Relaxed structures: Pm-3m RuAl(110) on P42/mnm GeO2(100)

1 cell of RuAl(110) on 1 of GeO2(100), with [001] along [001]; the film is strained by +4.4% and −3.5% in the plane and +0.6% along its normal. The learned potential PET-MAD placed the film on the substrate, for up to three pairs of terminations. DFT then relaxed up to 6 Å on each side of the interface, with the rest of the substrate held and the rest of the film rigid, and the same atoms of each slab alone.

The interface (6 Al, 8 Ge, 16 O and 6 Ru atoms), relaxed in r2SCAN+rVV10:
36
Lattice="2.8753 0 0 0 4.3996 0 0 0 43.2" pbc="T T F"
O 2.874 1.603 6.974
Ge 1.437 2.125 7.946
O 0 3.203 8.717
O 1.438 0.923 9.331
Ge 0 0.002 10.145
O 1.438 3.545 10.989
O 0 1.345 11.496
Ge 1.438 2.2 12.348
O 0 3.055 13.203
O 1.438 0.856 13.692
Ge 0 0 14.547
O 1.438 3.544 15.403
O 0 1.344 15.891
Ge 1.438 2.2 16.747
O 0 3.055 17.603
O 1.438 0.856 18.091
Ge 0 0 18.947
O 1.438 3.561 19.829
O 0 1.37 20.254
Ge 1.438 2.187 21.133
O 0 2.96 22.081
O 1.437 0.735 22.363
Ge 2.875 0.035 23.309
O 1.436 2.176 24.641
Ru 2.874 1.038 25.591
Al 1.436 3.363 25.941
Al 1.436 1.094 27.897
Ru 2.874 3.27 27.866
Ru 2.874 1.075 29.975
Al 1.436 3.273 29.996
Al 1.436 1.072 32.08
Ru 2.874 3.272 32.094
Ru 2.874 1.07 34.176
Al 1.437 3.269 34.199
Al 1.437 1.069 36.279
Ru 0.001 3.269 36.275

The strained slab of Pm-3m RuAl(110) alone (6 Al and 6 Ru atoms), relaxed in r2SCAN+rVV10:
12
Lattice="2.8753 0 0 0 4.3996 0 0 0 24" pbc="T T F"
Al 1.435 3.219 6.712
Ru 2.873 1.019 6.78
Ru 2.873 3.216 8.832
Al 1.435 1.016 8.865
Ru 2.873 1.017 10.949
Al 1.435 3.217 10.935
Al 1.435 1.017 13.045
Ru 2.873 3.218 13.059
Ru 2.873 1.015 15.141
Al 1.436 3.214 15.164
Al 1.436 1.015 17.244
Ru 2.875 3.215 17.24
